Relaxed point defects in Pt7Zn (Fm-3m)

Each is one defect in a periodic cell, named by the atoms that it adds and removes. Nearby atoms may have rearranged, and its site needn't be the most stable one. Unless it was free, the lattice is the bulk crystal's, which may come from another functional.

One Pt vacancy (Pt41Zn6), relaxed in r2SCAN:
47
Lattice="7.8364 3.9182 -3.9182 3.9182 -7.8364 -3.9182 -7.8364 3.9182 -3.9182" pbc="T T T"
Pt 3.925 -1.941 -9.793
Pt 1.998 0.043 -9.788
Pt 1.994 3.876 -9.8
Zn 3.92 0.057 -7.893
Pt 1.998 1.952 -7.879
Pt -3.918 -3.862 -7.78
Pt 3.918 -3.914 -7.832
Pt -1.998 -1.952 -7.793
Pt 5.879 -1.953 -7.843
Pt 9.831 -1.954 -7.794
Pt 1.96 -1.948 -7.841
Pt 0 0 -7.836
Pt -1.96 1.948 -7.831
Zn 0 3.921 -7.84
Pt 3.911 -5.875 -5.859
Pt -1.994 -3.876 -5.873
Pt 1.957 -3.925 -5.871
Pt 5.876 -3.923 -5.866
Pt -0.011 -1.96 -5.876
Pt 3.918 -1.959 -5.877
Pt 7.848 -1.958 -5.878
Pt -1.998 -0.043 -5.885
Pt 1.96 0.005 -5.888
Pt 5.879 0.007 -5.884
Pt -3.925 1.941 -5.88
Pt 0 1.967 -5.869
Pt 3.925 1.957 -5.896
Pt -1.959 3.918 -5.877
Pt 1.967 3.911 -5.901
Pt -1.994 -1.964 -3.961
Pt -3.918 -0.056 -3.974
Zn 3.917 -3.975 -3.861
Pt 0 -3.918 -3.918
Pt 1.957 -1.966 -3.911
Zn 0 -0.003 -3.916
Pt 3.918 -0.004 -3.922
Pt -1.967 1.935 -3.925
Pt -5.877 1.959 -3.918
Pt 1.959 1.959 -3.918
Pt 5.885 1.983 -3.911
Zn -3.918 3.916 -3.915
Zn 3.918 3.921 -3.921
Pt 0 -1.953 -1.953
Pt -1.959 0 -1.959
Pt -3.918 1.953 -1.966
Pt 3.918 1.951 -1.967
Pt 1.951 0.007 -1.935
